Relaxed structures from a DFT study of a Si dangling bond (backed by three O) near the interface of SiO2 on Si(001) (model 4)

They can include metastable forms and reference structures, such as a clean host or a free molecule. Learned potentials proposed many of the starting structures, and made any amorphous part.

A reaction's end (H7O109Si165, net moment 1 μB), relaxed in r2SCAN:
281
Lattice="11.5491 0 0 0 11.5491 0 0.6552 -0.0234 34.7783" pbc="T T T"
Si 10.5 0.016 0.221
O 7.767 7.347 0.252
Si 6.175 11.214 0.357
O 9.931 1.505 0.519
Si 6.213 7.726 0.538
Si 1.319 0.006 0.768
Si 1.333 3.956 0.789
O 6.248 1.203 0.889
Si 10.491 4.207 0.923
Si 1.497 7.696 1.048
O 5.551 6.349 1.08
Si 10.651 7.717 1.052
O 9.706 10.76 1.385
O 5.911 3.776 1.66
Si 1.873 1.954 2.014
Si 9.828 2.269 2.003
Si 6.005 9.553 2.018
Si 5.981 2.202 2.163
Si 1.994 5.727 2.225
Si 1.947 9.699 2.151
Si 5.854 5.301 2.289
Si 9.955 5.919 2.347
Si 9.886 9.452 2.359
Si 3.915 1.885 3.327
Si 4.007 9.602 3.346
Si 7.932 1.95 3.439
Si 0.089 1.924 3.526
Si 7.882 5.727 3.476
Si 7.847 9.511 3.511
Si 3.93 5.635 3.575
Si 0.207 9.634 3.728
Si 0.222 5.756 3.758
Si 3.983 7.673 4.788
Si 4 11.523 4.75
Si 7.893 11.524 4.782
Si 3.927 3.708 4.879
Si 7.91 3.82 4.875
Si 7.816 7.62 4.888
Si 0.158 0.046 4.961
Si 0.146 3.78 4.98
Si 0.202 7.695 5.042
Si 5.936 11.542 6.137
Si 5.919 3.789 6.174
Si 5.881 7.658 6.207
Si 2.131 11.539 6.237
Si 2.076 3.758 6.311
Si 9.768 3.812 6.303
Si 2.153 7.683 6.303
Si 9.749 7.662 6.264
Si 9.751 11.529 6.253
Si 5.915 9.611 7.537
Si 5.936 1.887 7.565
Si 9.755 1.883 7.639
Si 2.111 5.724 7.62
Si 5.899 5.719 7.553
Si 9.77 5.746 7.626
Si 2.116 9.62 7.631
Si 9.757 9.591 7.603
Si 2.106 1.863 7.668
Si 7.822 5.74 8.934
Si 7.822 9.587 8.936
Si 4.045 1.9 8.987
Si 7.829 1.894 8.977
Si 11.696 1.871 8.983
Si 4.026 5.718 8.978
Si 11.711 5.736 8.958
Si 4.042 9.614 8.985
Si 11.698 9.583 8.956
Si 7.839 3.84 10.319
Si 11.7 3.817 10.328
Si 11.709 7.649 10.322
Si 4.033 7.652 10.324
Si 7.832 7.656 10.303
Si 7.827 11.498 10.303
Si 11.674 11.498 10.332
Si 4.036 3.819 10.366
Si 4.037 11.538 10.351
Si 2.078 3.813 11.688
Si 5.963 3.843 11.733
Si 9.761 3.848 11.685
Si 2.095 7.627 11.673
Si 5.945 7.642 11.711
Si 9.763 7.651 11.664
Si 2.07 11.5 11.654
Si 5.958 11.53 11.716
Si 9.731 11.515 11.676
Si 2.045 1.871 13.008
Si 9.698 1.914 13.019
Si 2.094 9.563 12.993
Si 5.921 9.583 13.034
Si 9.761 9.576 13.011
Si 6.017 1.917 13.074
Si 2.092 5.719 13.085
Si 5.971 5.745 13.138
Si 9.769 5.759 13.087
Si 4.026 1.813 14.273
Si 11.617 1.893 14.326
Si 11.716 9.591 14.322
Si 11.699 5.771 14.447
Si 3.989 9.507 14.379
Si 7.843 9.614 14.371
Si 4.02 5.692 14.469
Si 7.894 5.781 14.548
Si 7.894 2 14.562
Si 4.046 11.459 15.649
Si 3.975 3.659 15.682
Si 11.609 3.786 15.723
Si 7.92 11.509 15.747
Si 11.699 11.516 15.659
Si 3.977 7.629 15.819
Si 11.694 7.747 15.775
Si 7.832 7.776 15.823
Si 8.002 3.943 16.075
Si 2.108 0.285 16.889
Si 2.015 3.363 16.862
Si 5.966 0.042 17.006
Si 9.775 8.151 17.097
Si 9.849 11.266 17.073
O 6.788 3.992 17.212
Si 5.904 7.592 17.169
Si 2.034 7.706 17.169
O 2.043 1.828 17.441
Si 5.431 3.111 17.424
Si 9.961 3.98 17.413
O 5.927 1.575 17.538
O 9.843 9.711 17.625
H 5.938 6.246 17.796
O 1.972 4.327 18.163
O 2.17 10.891 18.201
O 6.016 10.627 18.329
O 9.937 0.737 18.353
O 9.754 7.216 18.436
Si 1.86 5.878 18.596
O 4.635 3.324 18.826
Si 2.426 9.409 18.797
Si 5.568 9.158 18.869
Si 9.852 2.24 18.99
Si 10.36 5.8 18.974
O 3.982 9.217 19.197
O 0.396 6.008 19.292
O 3.126 6.103 19.563
O 8.448 2.375 19.798
H 8.43 10.983 19.83
O 11.047 2.495 20.074
O 1.614 9.448 20.203
O 6.311 8.799 20.275
Si 4.578 2.806 20.365
O 9.658 5.533 20.413
H 7.961 10.844 20.385
O 6.036 2.26 20.748
O 5.437 6.35 20.722
O 0.905 0.452 20.785
O 3.612 1.579 20.815
Si 3.962 5.713 20.873
Si 7.562 2.428 21.144
O 4.114 4.13 21.171
Si 6.327 7.56 21.325
Si 11.702 1.761 21.359
Si 1.379 10.558 21.368
O 7.836 7.068 21.53
Si 9.302 6.431 21.722
Si 10.367 9.245 21.728
O 7.713 3.837 21.937
O 10.379 7.62 21.931
O 3.116 6.352 22.076
O 8.002 1.288 22.212
O 1.015 2.831 22.233
O 2.744 10.938 22.162
Si 3.631 0.763 22.259
O 11.772 9.888 22.302
O 10.596 1.155 22.358
H 4.992 0.377 22.624
O 9.095 9.849 22.559
O 5.689 7.966 22.753
O 9.329 5.489 23.051
Si 9.274 1.395 23.225
Si 8.434 4.172 23.348
O 3.046 1.766 23.408
Si 1.925 2.921 23.593
Si 2.85 5.982 23.613
O 9.307 2.897 23.841
O 2.567 4.398 23.785
O 1.555 6.857 24.05
Si 8.746 10.252 24.083
Si 5.393 7.542 24.282
O 7.161 10.161 24.343
O 9.182 0.249 24.353
O 4.2 6.45 24.407
O 7.332 4.452 24.5
O 1.05 2.635 24.937
O 6.751 6.942 24.956
O 9.548 9.22 25.018
O 5.037 8.873 25.136
Si 0.916 7.066 25.51
Si 6.118 10.01 25.566
Si 7.236 5.571 25.652
O 11.168 6.109 25.732
O 11.966 8.584 25.835
O 5.211 2.419 25.916
O 5.309 11.373 25.859
H 5.453 3.297 26.231
Si 10.469 9.04 26.325
O 8.65 5.675 26.404
Si 0.935 2.307 26.513
O 2.106 6.57 26.49
Si 5.503 1.119 26.814
O 11.268 1.281 26.782
O 6.131 5.127 26.77
Si 10.056 6.249 26.915
O 6.992 9.553 26.872
O 2.289 1.589 27.013
O 9.896 7.83 27.248
O 10.392 10.399 27.153
O 7.014 1.063 27.384
O 0.712 3.628 27.421
Si 10.654 0.257 27.867
O 2.697 10.695 27.924
Si 2.596 6.595 28.018
O 4.531 1.027 28.129
Si 5.725 5.927 28.133
O 4.133 6.125 28.144
Si 2.944 0.732 28.202
O 10.578 5.456 28.224
O 6.566 7.307 28.227
O 4.867 9.246 28.227
Si 6.442 8.924 28.258
O 9.344 0.953 28.483
O 2.459 8.12 28.517
Si 11.919 4.634 28.638
Si 7.818 1.353 28.744
Si 3.353 9.441 28.697
O 1.633 5.629 28.877
O 7.632 2.921 29.109
O 11.632 11.457 29.1
O 6.181 5.089 29.421
O 7.225 9.536 29.53
O 2.3 1.102 29.662
O 7.246 0.539 30.013
O 11.658 3.892 30.037
Si 6.738 3.765 30.148
Si 0.946 0.46 30.339
O 3.434 9.755 30.263
O 5.447 2.959 30.716
H 7.081 6.865 30.746
Si 7.303 10.639 30.725
O 11.6 1.539 31.134
O 7.657 4.226 31.399
O 1.321 10.805 31.361
Si 11.656 3.122 31.452
O 6.89 7.47 31.467
Si 2.541 9.768 31.593
O 8.673 10.585 31.601
O 6.032 10.52 31.714
O 2.011 8.286 31.999
Si 5.004 2.605 32.241
O 4.357 7.102 32.22
O 4.515 1.081 32.323
O 1.437 3.303 32.331
O 10.433 3.636 32.365
Si 5.91 7.01 32.661
O 3.587 10.231 32.73
Si 4.934 11.118 32.733
O 3.902 3.648 32.773
O 2.196 5.722 32.789
Si 2.869 7.189 32.845
Si 7.18 4.205 32.962
O 9.537 8.73 33.149
Si 9.214 10.314 33.108
O 6.307 2.856 33.182
Si 2.449 4.17 33.233
O 6.245 5.506 33.164
O 10.05 6.115 33.267
O 10.6 11.077 33.529
Si 10.007 4.518 33.664
O 6.147 8.041 33.895
O 8.44 4.172 33.951
Si 9.778 7.473 34.133
O 8.087 10.801 34.175
O 5.478 11.106 34.246
H 2.741 0.059 34.293
O 2.929 7.668 34.381

A reaction's end (H7O109Si165, net moment 1 μB), relaxed in r2SCAN:
281
Lattice="11.5491 0 0 0 11.5491 0 0.6552 -0.0234 34.7783" pbc="T T T"
Si 10.499 0.016 0.22
O 7.767 7.347 0.25
Si 6.175 11.214 0.356
O 9.931 1.505 0.519
Si 6.213 7.726 0.537
Si 1.319 0.007 0.768
Si 1.332 3.956 0.788
O 6.247 1.203 0.888
Si 10.49 4.207 0.923
Si 1.496 7.696 1.047
O 5.552 6.348 1.08
Si 10.65 7.716 1.052
O 9.706 10.759 1.385
O 5.911 3.775 1.66
Si 1.873 1.954 2.013
Si 9.827 2.269 2.003
Si 6.005 9.553 2.017
Si 5.98 2.201 2.163
Si 1.994 5.727 2.224
Si 1.946 9.698 2.151
Si 5.854 5.301 2.289
Si 9.955 5.919 2.347
Si 9.886 9.451 2.359
Si 3.915 1.885 3.327
Si 4.007 9.601 3.346
Si 7.932 1.95 3.439
Si 0.088 1.924 3.526
Si 7.881 5.727 3.476
Si 7.847 9.511 3.511
Si 3.929 5.635 3.575
Si 0.207 9.633 3.728
Si 0.222 5.756 3.758
Si 4 11.523 4.75
Si 3.983 7.673 4.788
Si 7.893 11.524 4.782
Si 3.927 3.708 4.879
Si 7.91 3.819 4.875
Si 7.816 7.62 4.889
Si 0.158 0.045 4.961
Si 0.146 3.78 4.98
Si 0.202 7.695 5.042
Si 5.936 11.541 6.137
Si 5.919 3.789 6.174
Si 5.881 7.658 6.207
Si 2.131 11.538 6.237
Si 2.076 3.758 6.311
Si 9.769 3.811 6.303
Si 2.153 7.682 6.303
Si 9.749 7.661 6.265
Si 9.752 11.528 6.253
Si 5.916 9.61 7.537
Si 5.936 1.886 7.565
Si 9.755 1.883 7.639
Si 2.111 5.723 7.62
Si 5.899 5.719 7.553
Si 9.771 5.746 7.627
Si 2.116 9.62 7.631
Si 9.758 9.591 7.604
Si 2.106 1.863 7.667
Si 7.822 5.74 8.935
Si 7.823 9.587 8.936
Si 4.045 1.899 8.986
Si 7.829 1.894 8.977
Si 11.696 1.87 8.983
Si 4.026 5.718 8.979
Si 11.712 5.736 8.959
Si 4.042 9.613 8.985
Si 11.698 9.583 8.956
Si 7.839 3.84 10.32
Si 11.702 3.816 10.329
Si 11.71 7.649 10.322
Si 4.032 7.652 10.325
Si 7.832 7.656 10.303
Si 7.828 11.498 10.303
Si 11.675 11.498 10.333
Si 4.036 3.818 10.366
Si 4.037 11.537 10.351
Si 2.079 3.811 11.69
Si 5.963 3.841 11.733
Si 9.762 3.848 11.685
Si 2.095 7.627 11.675
Si 5.945 7.642 11.712
Si 9.764 7.651 11.664
Si 2.071 11.499 11.655
Si 5.958 11.53 11.716
Si 9.732 11.515 11.676
Si 2.046 1.869 13.011
Si 9.699 1.914 13.019
Si 2.094 9.564 12.996
Si 5.921 9.583 13.034
Si 9.762 9.577 13.011
Si 6.017 1.916 13.075
Si 2.094 5.718 13.086
Si 5.971 5.744 13.137
Si 9.771 5.759 13.087
Si 4.028 1.81 14.277
Si 11.617 1.892 14.327
Si 11.716 9.593 14.325
Si 11.701 5.77 14.448
Si 3.991 9.508 14.381
Si 7.844 9.614 14.369
Si 4.021 5.692 14.47
Si 7.895 5.779 14.546
Si 7.894 2 14.561
Si 3.976 3.659 15.684
Si 11.609 3.785 15.723
Si 4.047 11.456 15.656
Si 7.921 11.51 15.744
Si 11.695 11.517 15.665
Si 3.979 7.629 15.82
Si 11.697 7.747 15.774
Si 7.831 7.774 15.819
Si 8.002 3.942 16.076
Si 2.106 0.285 16.891
Si 2.015 3.364 16.863
Si 5.973 0.044 17.009
Si 9.774 8.144 17.09
Si 9.842 11.261 17.08
O 6.787 3.996 17.211
Si 5.906 7.597 17.17
Si 2.037 7.709 17.17
O 2.043 1.829 17.442
Si 5.432 3.113 17.426
Si 9.962 3.973 17.414
O 5.93 1.578 17.538
O 9.838 9.704 17.618
H 5.941 6.253 17.802
O 1.974 4.328 18.163
O 2.163 10.893 18.204
O 6.041 10.635 18.337
O 9.927 0.724 18.366
O 9.752 7.209 18.429
Si 1.859 5.88 18.594
O 4.637 3.324 18.828
Si 2.432 9.412 18.799
Si 5.579 9.166 18.87
Si 9.844 2.232 18.991
Si 10.359 5.796 18.973
O 3.993 9.233 19.193
O 0.394 6.008 19.29
O 3.125 6.107 19.562
O 8.433 2.378 19.786
O 11.031 2.489 20.083
H 8.113 10.982 20.088
O 1.623 9.446 20.206
O 6.323 8.803 20.274
H 10.177 9.6 20.321
Si 4.574 2.808 20.368
O 9.658 5.535 20.413
O 5.434 6.358 20.719
O 0.902 0.449 20.78
O 3.607 1.583 20.818
O 6.03 2.261 20.758
Si 3.961 5.718 20.872
Si 7.56 2.429 21.141
O 4.113 4.135 21.17
Si 6.328 7.565 21.326
Si 11.7 1.755 21.361
Si 1.377 10.557 21.369
O 7.834 7.066 21.535
Si 9.303 6.435 21.721
Si 10.356 9.251 21.733
O 7.716 3.836 21.934
O 10.368 7.633 21.919
O 3.113 6.357 22.074
O 8.013 1.285 22.199
O 1.014 2.829 22.231
O 2.737 10.943 22.169
Si 3.628 0.766 22.261
O 11.761 9.887 22.285
O 10.605 1.144 22.37
H 4.988 0.378 22.624
O 9.092 9.864 22.554
O 5.686 7.971 22.752
O 9.334 5.49 23.048
Si 9.276 1.393 23.223
Si 8.438 4.174 23.344
O 3.046 1.771 23.41
Si 1.922 2.924 23.592
Si 2.848 5.985 23.61
O 9.309 2.897 23.835
O 2.562 4.402 23.782
O 1.553 6.862 24.048
Si 8.741 10.254 24.079
Si 5.391 7.544 24.28
O 7.156 10.156 24.34
O 9.171 0.252 24.355
O 4.198 6.451 24.405
O 7.336 4.453 24.496
O 1.047 2.638 24.936
O 6.749 6.943 24.952
O 9.547 9.222 25.012
O 5.034 8.872 25.137
Si 0.914 7.069 25.508
Si 7.236 5.572 25.648
Si 6.116 10.01 25.565
O 11.166 6.112 25.73
O 11.964 8.587 25.833
O 5.211 2.42 25.915
O 5.308 11.373 25.858
H 5.453 3.298 26.232
Si 10.465 9.043 26.32
O 8.65 5.677 26.402
Si 0.933 2.309 26.512
O 2.104 6.573 26.488
Si 5.502 1.119 26.812
O 11.266 1.283 26.78
O 6.131 5.128 26.766
Si 10.055 6.252 26.912
O 6.991 9.553 26.87
O 2.286 1.59 27.011
O 10.387 10.401 27.149
O 9.892 7.832 27.244
O 7.013 1.063 27.384
O 0.71 3.629 27.42
Si 10.652 0.258 27.866
O 2.696 10.695 27.922
Si 2.595 6.597 28.016
O 4.529 1.028 28.127
Si 5.724 5.927 28.13
O 4.132 6.126 28.14
Si 2.942 0.733 28.2
O 10.578 5.46 28.223
O 6.565 7.308 28.226
O 4.867 9.248 28.228
Si 6.442 8.925 28.257
O 9.343 0.955 28.483
O 2.459 8.121 28.516
Si 11.917 4.637 28.636
Si 7.816 1.353 28.744
Si 3.353 9.443 28.696
O 1.632 5.63 28.874
O 7.63 2.921 29.109
O 11.631 11.456 29.098
O 6.179 5.089 29.419
O 7.225 9.536 29.529
O 2.298 1.103 29.659
O 7.245 0.539 30.013
O 11.656 3.895 30.036
Si 6.736 3.766 30.146
Si 0.944 0.461 30.337
O 3.432 9.757 30.262
O 5.445 2.96 30.715
H 7.076 6.865 30.743
Si 7.302 10.639 30.724
O 11.599 1.541 31.13
Si 11.654 3.123 31.45
O 7.655 4.228 31.398
O 1.32 10.806 31.36
O 6.889 7.47 31.466
Si 2.539 9.769 31.592
O 8.672 10.585 31.601
O 6.031 10.519 31.713
O 2.01 8.287 31.998
Si 5.003 2.605 32.24
O 4.356 7.103 32.219
O 4.515 1.081 32.322
O 1.436 3.304 32.33
O 10.431 3.636 32.364
Si 5.908 7.01 32.661
O 3.586 10.231 32.729
Si 4.934 11.118 32.733
O 3.901 3.648 32.773
O 2.195 5.722 32.788
Si 2.868 7.19 32.844
Si 7.178 4.206 32.961
O 9.537 8.73 33.148
Si 9.213 10.314 33.107
O 6.306 2.857 33.181
Si 2.447 4.171 33.232
O 6.244 5.507 33.164
O 10.051 6.115 33.267
O 10.6 11.077 33.529
Si 10.006 4.518 33.663
O 8.439 4.173 33.949
O 6.147 8.041 33.895
Si 9.778 7.473 34.133
O 8.086 10.8 34.175
O 5.477 11.107 34.245
H 2.74 0.06 34.293
O 2.927 7.668 34.38

A reaction's end (H7O109Si165, net moment 1 μB), relaxed in r2SCAN:
281
Lattice="11.5491 0 0 0 11.5491 0 0.6552 -0.0234 34.7783" pbc="T T T"
Si 10.499 0.011 0.223
O 7.765 7.344 0.247
Si 6.176 11.21 0.357
O 9.929 1.5 0.519
Si 6.212 7.722 0.537
Si 1.317 0.001 0.77
Si 1.328 3.953 0.789
O 6.252 1.2 0.888
Si 10.486 4.201 0.922
Si 1.493 7.693 1.046
O 5.551 6.344 1.078
Si 10.648 7.712 1.052
O 9.704 10.755 1.386
O 5.91 3.77 1.659
Si 1.871 1.95 2.012
Si 9.825 2.263 2.003
Si 6.004 9.548 2.017
Si 5.98 2.196 2.162
Si 1.991 5.724 2.223
Si 1.944 9.693 2.152
Si 5.852 5.295 2.288
Si 9.951 5.914 2.345
Si 9.883 9.446 2.359
Si 3.914 1.878 3.324
Si 4.005 9.594 3.345
Si 7.93 1.943 3.44
Si 0.086 1.917 3.525
Si 7.879 5.721 3.476
Si 7.845 9.503 3.512
Si 3.927 5.629 3.572
Si 0.203 9.626 3.728
Si 0.218 5.75 3.756
Si 3.998 11.515 4.748
Si 3.981 7.665 4.786
Si 7.89 11.516 4.783
Si 3.925 3.701 4.876
Si 7.908 3.813 4.876
Si 7.814 7.612 4.889
Si 0.155 0.038 4.959
Si 0.142 3.773 4.977
Si 0.197 7.687 5.041
Si 5.933 11.532 6.137
Si 5.915 3.78 6.173
Si 5.877 7.648 6.207
Si 2.128 11.528 6.233
Si 2.073 3.749 6.306
Si 9.767 3.803 6.303
Si 2.15 7.674 6.299
Si 9.746 7.651 6.266
Si 9.749 11.519 6.253
Si 5.912 9.6 7.537
Si 5.933 1.877 7.564
Si 9.753 1.874 7.639
Si 2.108 5.714 7.614
Si 5.894 5.709 7.553
Si 9.768 5.735 7.63
Si 2.113 9.61 7.627
Si 9.755 9.581 7.605
Si 2.102 1.853 7.659
Si 7.817 5.728 8.936
Si 7.819 9.575 8.936
Si 4.037 1.888 8.98
Si 7.827 1.884 8.976
Si 11.697 1.859 8.979
Si 4.018 5.707 8.976
Si 11.714 5.725 8.957
Si 4.036 9.6 8.982
Si 11.697 9.571 8.955
Si 7.834 3.827 10.322
Si 11.706 3.804 10.325
Si 4.026 7.639 10.324
Si 7.827 7.643 10.304
Si 11.711 7.637 10.322
Si 4.027 11.526 10.344
Si 7.823 11.487 10.3
Si 11.676 11.487 10.329
Si 4.024 3.804 10.361
Si 2.076 3.794 11.699
Si 5.947 3.823 11.725
Si 9.768 3.838 11.676
Si 2.093 7.614 11.681
Si 5.937 7.626 11.71
Si 9.763 7.638 11.66
Si 2.068 11.483 11.658
Si 5.947 11.519 11.706
Si 9.731 11.505 11.668
Si 2.044 1.847 13.021
Si 9.7 1.907 13.007
Si 2.092 9.55 13.004
Si 5.905 9.574 13.022
Si 9.764 9.566 13
Si 5.997 1.899 13.069
Si 2.091 5.704 13.094
Si 5.959 5.72 13.129
Si 9.778 5.744 13.083
Si 4.021 1.78 14.299
Si 11.609 1.869 14.33
Si 7.835 9.61 14.336
Si 11.71 9.578 14.329
Si 3.99 9.494 14.392
Si 7.885 2.001 14.531
Si 4.019 5.674 14.479
Si 7.89 5.745 14.519
Si 11.701 5.763 14.462
Si 3.97 3.638 15.693
Si 11.605 3.764 15.721
Si 7.82 7.75 15.749
Si 4.043 11.428 15.696
Si 7.92 11.516 15.697
Si 11.68 11.496 15.675
Si 3.989 7.613 15.831
Si 11.706 7.745 15.796
Si 7.992 3.919 16.068
Si 2.083 0.264 16.914
Si 2.007 3.345 16.868
Si 6.008 0.041 17.001
Si 9.728 8.102 17.044
Si 5.941 7.58 17.148
Si 9.804 11.229 17.068
O 6.779 3.983 17.206
Si 2.056 7.72 17.195
Si 5.426 3.099 17.437
Si 9.951 3.909 17.405
O 5.934 1.567 17.549
O 2.031 1.812 17.454
O 9.719 9.665 17.575
H 5.985 6.242 17.792
O 1.968 4.319 18.163
O 2.085 10.877 18.235
O 9.63 7.111 18.343
O 6.201 10.629 18.315
O 9.887 0.659 18.383
Si 1.838 5.872 18.582
O 4.636 3.309 18.845
Si 5.679 9.176 18.831
Si 2.499 9.432 18.833
Si 10.311 5.75 18.933
Si 9.846 2.175 18.993
O 4.089 9.316 19.072
O 11.896 6.004 19.225
H 11.579 8.49 19.175
H 11.085 9.002 19.405
O 3.082 6.101 19.578
O 8.445 2.356 19.797
O 11.049 2.428 20.071
O 6.364 8.806 20.263
O 1.889 9.47 20.335
Si 4.584 2.818 20.394
O 9.648 5.524 20.398
O 5.413 6.386 20.696
O 0.953 0.425 20.812
O 6.043 2.276 20.776
O 3.626 1.596 20.878
Si 3.948 5.734 20.875
Si 7.576 2.428 21.152
O 4.121 4.154 21.182
Si 6.331 7.569 21.314
Si 11.725 1.729 21.367
Si 1.465 10.566 21.447
O 7.825 7.041 21.539
Si 9.305 6.431 21.703
Si 10.383 9.269 21.735
O 7.741 3.837 21.938
O 10.368 7.639 21.884
O 3.11 6.385 22.077
O 8.032 1.283 22.208
O 1.025 2.818 22.234
Si 3.66 0.826 22.349
O 11.813 9.858 22.298
O 2.751 11.015 22.329
O 10.626 1.125 22.377
O 9.117 9.872 22.567
H 5.025 0.446 22.705
O 5.689 7.981 22.74
O 9.363 5.496 23.037
Si 9.299 1.394 23.228
Si 8.468 4.18 23.344
O 3.09 1.865 23.468
Si 1.911 2.965 23.607
Si 2.835 6.032 23.614
O 9.341 2.902 23.83
O 2.508 4.46 23.791
O 1.558 6.933 24.053
Si 8.754 10.265 24.091
Si 5.397 7.556 24.271
O 7.167 10.172 24.34
O 9.188 0.262 24.368
O 4.197 6.472 24.403
O 7.369 4.461 24.498
O 1.029 2.66 24.942
O 6.754 6.947 24.938
O 9.551 9.227 25.024
O 5.045 8.885 25.128
Si 0.917 7.11 25.517
Si 7.249 5.584 25.644
Si 6.124 10.021 25.562
O 11.169 6.15 25.729
O 5.248 2.431 25.918
O 11.968 8.623 25.863
O 5.316 11.384 25.857
H 5.483 3.308 26.241
Si 10.462 9.064 26.34
O 8.657 5.702 26.405
Si 0.931 2.323 26.517
O 2.105 6.592 26.488
Si 5.517 1.126 26.815
O 11.265 1.298 26.79
O 6.143 5.139 26.761
Si 10.062 6.275 26.918
O 6.998 9.559 26.866
O 2.288 1.601 27.004
O 10.361 10.426 27.159
O 9.896 7.852 27.264
O 7.024 1.048 27.395
O 0.717 3.642 27.428
Si 10.651 0.277 27.878
O 2.705 10.708 27.918
Si 2.601 6.61 28.014
O 4.534 1.044 28.122
Si 5.73 5.938 28.124
O 4.138 6.137 28.127
Si 2.947 0.746 28.194
O 10.587 5.476 28.222
O 6.571 7.318 28.224
O 4.874 9.261 28.226
Si 6.449 8.935 28.255
O 9.353 0.982 28.508
O 2.468 8.133 28.517
Si 11.924 4.652 28.641
Si 3.36 9.456 28.695
Si 7.819 1.361 28.755
O 1.641 5.644 28.876
O 7.616 2.93 29.103
O 11.638 11.458 29.097
O 6.175 5.1 29.416
O 7.231 9.548 29.526
O 2.302 1.114 29.653
O 7.249 0.549 30.027
O 11.659 3.914 30.041
Si 6.727 3.775 30.145
Si 0.951 0.469 30.334
O 3.438 9.77 30.261
O 5.436 2.97 30.715
H 7.08 6.87 30.745
Si 7.306 10.645 30.727
O 11.601 1.55 31.12
Si 11.654 3.13 31.449
O 7.65 4.232 31.394
O 1.328 10.817 31.36
O 6.888 7.474 31.466
Si 2.543 9.775 31.59
O 8.677 10.585 31.602
O 6.035 10.519 31.715
O 2.012 8.293 31.992
Si 5 2.607 32.24
O 4.354 7.107 32.217
O 4.517 1.082 32.319
O 1.433 3.307 32.332
O 10.427 3.634 32.362
Si 5.906 7.013 32.659
O 3.59 10.232 32.73
Si 4.936 11.12 32.733
O 3.898 3.647 32.778
O 2.195 5.725 32.786
Si 2.866 7.194 32.84
Si 7.175 4.208 32.958
O 9.538 8.726 33.147
Si 9.216 10.31 33.108
O 6.305 2.858 33.178
Si 2.445 4.174 33.234
O 6.24 5.509 33.161
O 10.052 6.113 33.265
O 10.603 11.072 33.53
Si 10.004 4.515 33.662
O 8.435 4.175 33.947
O 6.144 8.04 33.896
Si 9.778 7.47 34.131
O 8.088 10.795 34.176
O 5.479 11.108 34.245
H 2.739 0.049 34.294
O 2.923 7.671 34.377
